Relaxed crystal structures

Hf3Nb2AlSn3 (P63/mcm), relaxed in r2SCAN:
{"group": "P6_3/mcm", "cell": {"a": 8.498, "c": 5.705}, "sites": [["Nb", "4d", "1/3", "2/3", 0], ["Hf", "6g", 0.2726, 0, 0.25], ["Al", "2b", 0, 0, 0], ["Sn", "6g", 0.612, 0, 0.25]]}

Nb5GaSn3 (P63/mcm), relaxed in r2SCAN:
{"group": "P6_3/mcm", "cell": {"a": 8.335, "c": 5.577}, "sites": [["Nb", "4d", "1/3", "2/3", 0], ["Nb", "6g", 0.2686, 0, 0.25], ["Ga", "2b", 0, 0, 0], ["Sn", "6g", 0.6093, 0, 0.25]]}
